Computed properties of Cu2CdCl4 (P-42m)

This crystal was derived from Cu2ZnI4 (P-42m; itself a constructed crystal) by replacing I by Cl, then replacing Zn by Cd.

How was it computed?
Structure relaxed by r2SCAN in our DFT code. Also run on that structure: the hybrid HSE06 (VASP). Relaxed separately: PBEsol (our DFT code) and the machine-learned potential PET-OMAD-S.

Computing times, on virtual CPUs of a shared AMD EPYC server
Method | k-points | One run
r2SCAN (our DFT code) | 5×5×5 | 42 s on 1 CPU
PBEsol (our DFT code) | 5×5×5 | 19 s on 1 CPU
r2SCAN+D3(BJ) (our DFT code) | 5×5×5 | 18 s on 1 CPU
MS-B86bl (VASP) | 5×5×5 | not given
PBEsol0 (our DFT code) | 3×3×3 | 60 s on 1 CPU
HSE06 (VASP) | 3×3×3 | not given
PET-OMAD-S | n/a | under 1 s on 1 CPU
One run is the wall time to compute the 7-atom cell from scratch, at fixed geometry with those k-points, plus any analysis of its bands, orbitals and charges, which differs between methods.

Where are the atoms?
The crystal is tetragonal (P-42m). Its primitive cell in POSCAR format:
Cu2CdCl4
1.0
5.3777 0 0
0 5.3777 0
0 0 5.6651
Cu Cd Cl
2 1 4
Direct
0 0.5 0
0.5 0 0
0.5 0.5 0.5
0.7616 0.2384 0.2345
0.2384 0.2384 0.7655
0.2384 0.7616 0.2345
0.7616 0.7616 0.7655

Cd has 4 Cl at 2.49 Å; Cu has 4 Cl at 2.32 Å.

What is known of its stability?
At 0 K, r2SCAN finds no imaginary vibration at the zone centre.

What does the calculation predict?
Property | r2SCAN | HSE06 | PBEsol | PET-OMAD-S
Band gap (eV) | 1.08 | 2.46 | 0.75 | n/a
Formation energy (eV/atom) | −0.869 | n/a | −0.701 | −0.682
Volume per atom (Å³) | 23.41 | n/a | 22.75 | 22.69
Bulk modulus (GPa) | n/a | n/a | 24 | 24
Harmonic-mean electron mass (m_e) | 0.353 | n/a | 0.306 | n/a
Harmonic-mean hole mass (m_e) | 1.87 | n/a | 1.35 | n/a
Shear modulus (GPa) | n/a | n/a | 8 | 8

In r2SCAN the gap is direct; the valence edge is mainly Cu d and Cl p; the conduction edge is mainly Cd s and Cu s. The tight-binding model GFN1-xTB disagrees on the harmonic-mean electron mass, giving 0.583 m_e. MS-B86bl in the program VASP disagrees on the volume per atom, giving 25.13 Å³.